Relaxed surfaces of CaNi3O6 (P63/m)

Miller indices refer to the conventional cell with roughly a = 4.9 Å, c = 11.2 Å. A slab's termination, or an adsorbate's site, needn't be the most stable one. Unless it was free, the lattice is the bulk crystal's, which may come from another functional.

A (10-16) slab (16 Ca, 48 Ni and 96 O atoms, net moment 1.8 μB), relaxed in r2SCAN+U:
160
Lattice="4.91 0 0 0 27.8599 0 0 0 28.5809" pbc="T T F"
O 4.181 4.232 7.018
Ni 3.225 5.487 7.833
O 0.921 9.181 7.992
O 4.168 17.305 8.179
O 1.558 23.491 8.163
Ni 4.67 19.909 8.343
O 2.156 7.044 8.533
O 3.385 10.596 8.531
O 0.378 18.136 8.531
O 2.847 19.937 8.562
Ni 2.278 21.686 8.604
Ni 0.392 7.511 8.659
Ca 4.506 15.16 8.662
O 4.009 24.802 8.708
Ni 2.61 8.9 8.787
O 2.437 4.207 8.908
Ca 0.25 3.572 9.031
Ni 4.816 23.137 8.955
O 0.95 11.839 9.092
O 4.629 5.927 9.185
O 1.537 26.002 9.223
O 0.487 21.389 9.285
Ni 0.119 10.202 9.369
O 3.531 13.329 9.566
Ni 2.38 24.372 9.572
O 4.201 8.515 9.739
Ca 2.494 18.055 9.717
O 4.051 27.3 9.765
O 3.253 22.765 9.917
Ni 2.598 11.493 9.964
O 1.184 14.651 10.007
Ni 4.857 25.653 10.125
O 1.51 0.681 10.252
O 1.612 9.695 10.365
Ca 2.671 5.756 10.49
Ni 0.198 12.842 10.511
O 0.798 24.029 10.532
O 3.506 15.857 10.613
Ni 2.398 26.956 10.59
O 4.191 2.054 10.812
O 4.202 11.034 10.833
Ni 2.674 14.222 10.968
O 3.224 25.298 10.999
Ni 4.865 0.36 11.2
O 1.872 12.561 11.398
O 0.955 17.24 11.417
O 1.526 3.47 11.472
Ca 4.86 21.927 11.529
O 0.807 26.557 11.539
Ni 2.407 1.672 11.727
Ni 0.182 15.513 11.666
O 4.249 13.808 11.925
O 3.343 18.45 11.88
O 3.961 4.547 11.99
Ca 0.029 9.191 11.977
O 3.248 27.729 12.049
Ni 4.858 2.945 12.317
Ni 2.563 16.805 12.361
O 1.859 15.023 12.484
O 0.7 19.905 12.531
O 1.7 5.89 12.568
O 0.646 1.264 12.686
Ni 0.041 18.16 12.822
Ni 2.4 4.19 12.97
O 4.054 7.304 13.112
O 3.342 21.237 13.135
O 4.187 16.503 13.247
O 3.291 2.583 13.297
Ca 2.429 25.788 13.263
Ni 2.454 19.435 13.431
Ni 4.879 5.495 13.504
O 1.563 8.427 13.58
Ca 2.579 13.125 13.613
O 0.808 22.358 13.643
O 0.798 3.691 13.819
O 1.529 17.718 13.833
Ni 2.45 6.834 13.972
O 4.262 9.792 14.14
Ni 4.894 20.727 14.074
O 4.198 18.999 14.333
O 3.141 23.812 14.298
O 3.127 5.142 14.424
Ni 2.427 22.086 14.55
Ni 0.021 8.093 14.589
O 1.679 11.231 14.729
O 0.889 25.093 14.802
Ca 4.774 1.84 14.996
O 0.905 6.503 14.978
O 1.601 20.457 14.971
Ni 2.501 9.427 15.051
O 4.098 12.339 15.232
Ni 4.869 23.376 15.201
O 3.327 7.632 15.445
Ca 0.06 17.055 15.448
O 3.152 26.303 15.412
O 3.977 21.575 15.485
Ni 0.081 10.736 15.579
O 1.854 13.665 15.844
Ni 2.374 24.644 15.826
O 0.766 9.037 16.01
O 1.7 22.896 16.084
O 0.544 27.802 16.114
Ni 2.546 11.979 16.223
Ni 4.782 26.013 16.298
O 4.167 15.067 16.533
Ca 2.446 5.772 16.582
O 3.437 10.376 16.55
O 3.189 1.233 16.683
Ni 0.107 13.287 16.776
O 3.983 24.351 16.756
Ni 2.286 27.317 16.963
O 0.962 11.462 17.108
O 1.69 16.204 17.103
Ca 2.421 20.843 17.119
O 0.629 2.446 17.191
O 1.454 25.5 17.228
Ni 2.568 14.567 17.374
Ni 4.734 0.775 17.642
O 3.269 12.856 17.694
O 4.179 17.425 17.659
O 3.197 3.986 17.768
Ni 2.305 2.166 18.082
Ca 4.746 9.361 18.09
Ni 0.086 15.793 18.058
O 1.552 18.883 18.08
O 3.967 26.982 18.07
O 0.867 5.324 18.218
O 1.027 14.163 18.353
Ni 2.501 17.122 18.544
O 1.341 0.38 18.595
Ni 4.804 3.518 18.625
O 4.057 20.036 18.709
O 3.181 6.52 18.839
O 3.406 15.287 18.851
Ca 4.845 24.741 18.876
O 3.885 1.708 19.041
Ni 0.043 18.426 19.065
Ni 2.359 4.82 19.216
O 1.91 21.432 19.343
O 2.707 9.15 19.429
Ca 1.954 12.203 19.419
O 0.861 16.788 19.438
O 1.533 3.191 19.502
Ni 2.499 19.656 19.667
Ni 4.769 6.13 19.779
Ni 2.081 7.52 19.908
O 4.871 11.06 19.87
Ca 2.931 27.735 19.912
O 0.308 7.999 20.016
O 3.317 18.017 19.953
Ni 0.133 21.099 20.019
O 4.01 4.446 20.058
O 4.491 22.879 20.097
O 2.01 24.598 20.187
Ni 2.684 22.833 20.296
O 3.044 25.511 20.366
O 0.848 19.318 20.476
O 1.542 5.857 20.582
Ni 4.108 9.499 20.695
O 3.76 11.421 20.793

A (10-13) slab (16 Ca, 48 Ni and 96 O atoms, net moment 0.5 μB), relaxed in r2SCAN+U:
160
Lattice="9.8199 0 0 -2.455 16.9703 0 0 0 26.2374" pbc="T T F"
O 1.967 4.503 7.79
O 9.044 2.132 7.894
O 4.042 2.357 7.932
Ni 0.111 3.938 7.939
O 4.022 13.512 8.066
O 5.682 9.997 8.209
O 0.855 10.104 8.239
Ni 4.961 11.933 8.241
O 8.115 4.493 8.274
Ni 0.277 11.928 8.457
O -0.085 13.659 8.508
Ni 7.433 2.794 8.62
O 6.784 12.289 8.626
O 1.721 1.037 8.749
O 6.575 1.087 8.716
Ni 2.468 2.894 8.714
O 2.019 12.249 8.706
Ca 2.356 6.427 8.781
Ca 7.29 6.414 8.815
Ni 7.297 10.578 8.93
Ni 2.484 10.547 9.036
Ca 2.079 14.494 8.98
O 3.232 8.774 9.14
O 7.991 8.761 9.074
Ca 7.683 14.28 9.139
Ni 0.06 1.535 9.447
Ni 4.947 1.701 9.413
O 5.829 3.342 9.416
O 0.843 3.216 9.605
O 6.731 16.742 9.554
O 1.697 16.911 9.587
O -0.906 11.176 9.696
Ni 4.891 9.436 9.803
Ni -0.029 9.461 9.762
O 4.092 11.1 9.783
O 0.919 7.777 9.921
O 5.751 7.762 9.945
Ni 7.391 0.513 10.298
Ni 2.492 0.562 10.344
O 8.331 2.123 10.306
O 3.424 2.352 10.282
O -0.881 15.672 10.529
O 4.007 15.795 10.471
O 6.409 10.072 10.675
Ni 2.439 8.434 10.813
Ni 7.305 8.441 10.777
O 1.634 10.099 10.782
O 3.14 6.656 10.91
O 8.027 6.695 10.936
O 0.829 1.093 11.13
O 5.663 1.207 11.117
Ni 2.468 16.483 11.25
O 6.532 14.73 11.3
O 1.634 14.789 11.302
Ni 7.397 16.391 11.251
O -0.909 9.135 11.411
O 4.045 9.109 11.487
Ca 4.987 3.382 11.585
Ca -0.043 3.286 11.677
Ni -0.023 7.338 11.663
Ni 4.883 7.319 11.701
Ca -0.009 11.305 11.937
O 3.261 0.028 12.003
O 8.196 0.004 11.963
O 0.819 5.511 12.02
O 5.754 5.537 12.027
Ca 4.829 11.311 11.991
Ni 0.005 15.287 12.107
Ni 4.914 15.295 12.079
O 1.715 7.954 12.445
O -0.706 13.564 12.357
O 4.206 13.578 12.393
O 6.622 7.977 12.455
Ni 2.444 6.235 12.617
Ni 7.357 6.267 12.637
O 3.375 4.623 12.843
O 3.383 16.075 12.841
O 8.27 4.649 12.863
O -1.54 16.024 12.879
Ni 2.458 14.3 13.092
Ni 7.355 14.252 13.099
O 1.533 12.526 13.312
O -0.905 6.927 13.445
O 6.428 12.487 13.354
O 3.987 6.905 13.459
Ni 0.007 5.313 13.686
Ni 4.904 5.291 13.681
O 0.732 3.585 13.838
O 5.635 3.586 13.844
O 0.697 14.98 13.823
O 5.609 14.986 13.803
Ni -0.016 13.259 14.074
Ni 4.898 13.271 14.117
Ca 2.478 0.236 14.218
Ca 7.412 0.252 14.222
O -0.815 11.548 14.188
O 4.071 11.595 14.242
O 1.627 6.032 14.287
O 6.509 6.048 14.351
Ni 2.478 4.21 14.604
Ni 7.385 4.215 14.603
Ca 2.473 8.308 14.57
Ca 7.367 8.294 14.574
O 3.342 2.396 14.824
O 8.25 2.436 14.797
Ni 7.345 12.076 14.941
Ni 2.414 12.173 14.942
O -1.638 13.766 14.892
O 3.276 13.834 14.893
O 6.602 10.393 15.072
O 1.622 10.502 15.083
O 4.216 4.845 15.379
O -0.666 4.861 15.419
Ni 0.028 3.101 15.479
Ni 4.933 3.104 15.512
O 0.914 1.446 15.551
O 5.856 1.473 15.556
O 5.813 12.778 15.724
O 0.865 12.885 15.654
O 3.934 9.491 15.905
Ni -0.043 11.033 15.862
Ni 4.883 11.094 15.903
O -0.958 9.244 15.95
O 1.59 3.695 16.352
O 6.472 3.76 16.357
O 3.284 0.333 16.476
O 8.192 0.434 16.45
Ni 2.483 2.029 16.451
Ni 7.364 2.088 16.463
O 1.614 8.403 16.636
O 8.103 11.633 16.615
O 3.082 11.844 16.648
O 6.415 8.22 16.727
Ca 5.622 6.025 16.772
Ni 7.321 9.88 16.793
Ni 2.39 10.082 16.772
O 4.132 2.613 17.14
O 9.045 2.743 17.144
Ca 2.117 14.142 17.131
Ca 7.684 14.009 17.222
Ni 4.935 0.873 17.251
Ni -0.038 0.98 17.261
Ca 0.244 5.121 17.536
Ni -0.014 8.723 17.53
O 5.705 10.526 17.485
O 0.734 10.589 17.464
O 3.006 16.147 17.514
Ni 4.824 8.846 17.589
O -2.053 16.252 17.644
O 0.046 14.818 17.737
Ni -0.292 16.545 17.791
O 4.145 7.159 17.87
Ni 4.838 16.484 17.912
O 1.631 1.415 18.012
O 6.538 1.452 18.009
O 5.652 14.867 18.132
Ni 2.347 7.679 18.291
O 8.226 9.273 18.286
O 3.228 9.508 18.332
O 0.499 7.083 18.439

A (10-13) slab (16 Ca, 48 Ni and 96 O atoms), relaxed in r2SCAN+U with the first 62 atoms held:
160
Lattice="9.8199 0 0 -2.455 16.9703 0 0 0 26.1245" pbc="T T F"
Ni 2.455 2.093 11.056
Ni 7.365 2.093 11.056
O 3.158 0.355 11.162
O 8.068 0.355 11.162
O 3.158 11.767 11.275
O 8.068 11.767 11.275
Ni 2.455 10.045 11.523
Ni 7.365 10.045 11.523
O 1.614 8.367 11.577
O 6.524 8.367 11.577
O 4.069 2.809 11.69
O 8.979 2.809 11.69
Ca 2.455 13.983 11.713
Ca 7.365 13.983 11.713
Ni 0 0.989 11.946
Ni 4.91 0.989 11.946
Ca 0 4.965 12.18
Ca 4.91 4.965 12.18
O -1.614 16.138 12.203
O 3.296 16.138 12.203
O 0.841 10.581 12.316
O 5.751 10.581 12.316
Ni 0 8.902 12.369
Ni 4.91 8.902 12.369
O -0.703 7.18 12.618
O 4.207 7.18 12.618
O 1.752 1.623 12.731
O 6.662 1.623 12.731
Ni 0 16.855 12.837
Ni 4.91 16.855 12.837
O 0.911 15.223 13.006
O 5.821 15.223 13.006
O 3.366 9.665 13.119
O 8.276 9.665 13.119
Ni 2.455 7.876 13.348
Ni 7.365 7.876 13.348
O 1.544 6.086 13.578
O 6.454 6.086 13.578
O 3.999 0.528 13.691
O 8.909 0.528 13.691
Ni 2.455 15.867 13.86
Ni 7.365 15.867 13.86
O -1.752 14.129 13.966
O 3.158 14.129 13.966
O 0.703 8.571 14.079
O 5.613 8.571 14.079
Ni 0 6.849 14.327
Ni 4.91 6.849 14.327
O 4.069 5.171 14.381
O 8.979 5.171 14.381
Ca 0 10.786 14.517
Ca 4.91 10.786 14.517
O -0.841 16.583 14.494
O 4.069 16.583 14.494
Ni 0 14.763 14.751
Ni 4.91 14.763 14.751
Ca 2.455 1.769 14.984
Ca 7.365 1.769 14.984
O 0.841 12.942 15.007
O 5.751 12.942 15.007
O 3.296 7.384 15.12
O 8.206 7.384 15.12
O 1.635 12.683 7.997
O 6.545 12.683 7.997
O 0.385 14.842 8.182
O 5.295 14.842 8.182
Ni 2.145 14.546 8.286
Ni 7.055 14.546 8.286
O 0.832 3.712 8.454
O 5.742 3.712 8.454
O 2.555 16.226 8.551
O 7.465 16.226 8.551
Ni 0.272 5.579 8.701
Ni 5.182 5.579 8.701
O 2.045 5.873 8.722
O 6.955 5.873 8.722
Ni -0.05 13.157 8.688
Ni 4.86 13.157 8.688
O -0.17 7.255 8.861
O 4.74 7.255 8.861
O -0.807 11.449 8.944
O 4.103 11.449 8.944
Ca -0.166 16.906 8.935
Ca 4.744 16.906 8.935
Ni 2.497 4.182 9.165
Ni 7.407 4.182 9.165
Ca 2.574 7.978 9.328
Ca 7.484 7.978 9.328
O 3.248 2.433 9.382
O 8.158 2.433 9.382
O -1.631 13.753 9.528
O 3.279 13.753 9.528
Ni 2.455 12.067 9.59
Ni 7.365 12.067 9.59
O 1.758 10.341 9.823
O 6.668 10.341 9.823
Ni 0.014 3.097 10.037
Ni 4.924 3.097 10.037
O 4.08 4.771 9.969
O 8.989 4.771 9.969
O 0.924 1.476 10.217
O 5.834 1.476 10.217
O 0.908 12.722 10.421
O 5.818 12.722 10.421
Ni 0.012 11.059 10.58
Ni 4.922 11.059 10.58
O -0.889 9.378 10.775
O 4.021 9.378 10.775
O 1.554 3.746 10.901
O 6.464 3.746 10.901
O 1.642 4.02 15.223
O 6.552 4.02 15.223
Ni 2.425 5.699 15.154
Ni 7.335 5.699 15.154
O 1.75 15.363 15.538
O 6.66 15.363 15.538
Ni 2.457 13.637 15.635
Ni 7.367 13.637 15.635
O -1.549 11.988 15.803
O 3.361 11.988 15.803
O 0.9 6.415 15.907
O 5.81 6.415 15.907
Ni -0.041 4.653 16.079
Ni 4.869 4.653 16.079
O 3.925 2.96 16.293
O 8.835 2.96 16.293
O -0.904 14.275 16.501
O 4.006 14.275 16.501
O 0.831 10.971 16.734
O 5.741 10.971 16.734
Ni -0.009 12.638 16.667
Ni 4.901 12.638 16.667
O 3.126 5.393 16.848
O 8.036 5.393 16.848
Ni 2.399 3.666 17.063
Ni 7.309 3.666 17.063
O 1.851 1.945 17.272
O 6.761 1.945 17.272
Ca 2.376 7.737 17.303
Ca 7.286 7.737 17.303
O 1.656 13.314 17.324
O 6.565 13.314 17.324
Ni 2.425 11.549 17.543
Ni 7.335 11.549 17.543
Ca 2.524 15.67 17.645
Ca 7.434 15.67 17.645
Ni 0.146 2.316 17.663
Ni 5.056 2.316 17.663
O 0.708 4.138 17.699
O 5.618 4.138 17.699
O 0.155 8.493 17.842
O 5.065 8.493 17.842
O 4.536 0.687 17.941
O 9.446 0.687 17.941
O 2.861 9.869 18.027
O 7.771 9.869 18.027
Ni -0.273 10.157 18.007
Ni 4.637 10.157 18.007
O -0.821 12.035 18.254
O 4.089 12.035 18.254
